Relaxed crystal structures

SrPd3Si2 (Imma), relaxed in r2SCAN:
{"group": "Imma", "cell": {"a": 7.146, "b": 10.178, "c": 5.775}, "sites": [["Sr", "4e", 0, 0.25, 0.2855], ["Pd", "4d", 0.25, 0.25, 0.75], ["Pd", "8f", 0.2957, 0, 0], ["Si", "8h", 0, 0.0774, 0.8147]]}

Sr2Mg17 (R-3m), relaxed in r2SCAN:
{"group": "R-3m", "cell": {"a": 10.501, "c": 15.372}, "sites": [["Sr", "6c", 0, 0, 0.338], ["Mg", "6c", 0, 0, 0.0987], ["Mg", "9d", 0.5, 0, 0.5], ["Mg", "18f", 0.2959, 0, 0], ["Mg", "18h", 0.499, 0.501, 0.1531]]}

SrMg3Pd2 (P6/mmm), relaxed in r2SCAN:
{"group": "P6/mmm", "cell": {"a": 6.008, "c": 4.222}, "sites": [["Sr", "1a", 0, 0, 0], ["Pd", "2c", "1/3", "2/3", 0], ["Mg", "3g", 0.5, 0, 0.5]]}

SrMgPd3Si (P-6m2), relaxed in r2SCAN:
{"group": "P-6m2", "cell": {"a": 5.744, "c": 3.915}, "sites": [["Sr", "1a", 0, 0, 0], ["Si", "1c", "1/3", "2/3", 0], ["Mg", "1e", "2/3", "1/3", 0], ["Pd", "3k", 0.4934, 0.5066, 0.5]]}

SrMgPd3Ge (P-6m2), relaxed in r2SCAN:
{"group": "P-6m2", "cell": {"a": 5.715, "c": 4.045}, "sites": [["Sr", "1a", 0, 0, 0], ["Ge", "1c", "1/3", "2/3", 0], ["Mg", "1e", "2/3", "1/3", 0], ["Pd", "3k", 0.4971, 0.5029, 0.5]]}

Sr2Mg15Al2 (R-3m), relaxed in r2SCAN:
{"group": "R-3m", "cell": {"a": 10.351, "c": 15.206}, "sites": [["Sr", "6c", 0, 0, 0.3305], ["Al", "6c", 0, 0, 0.0913], ["Mg", "9d", 0.5, 0, 0.5], ["Mg", "18f", 0.2936, 0, 0], ["Mg", "18h", 0.5003, 0.4997, 0.1548]]}

SrMg3Ir2 (P6/mmm), relaxed in r2SCAN:
{"group": "P6/mmm", "cell": {"a": 5.917, "c": 4.091}, "sites": [["Sr", "1a", 0, 0, 0], ["Ir", "2c", "1/3", "2/3", 0], ["Mg", "3g", 0.5, 0, 0.5]]}
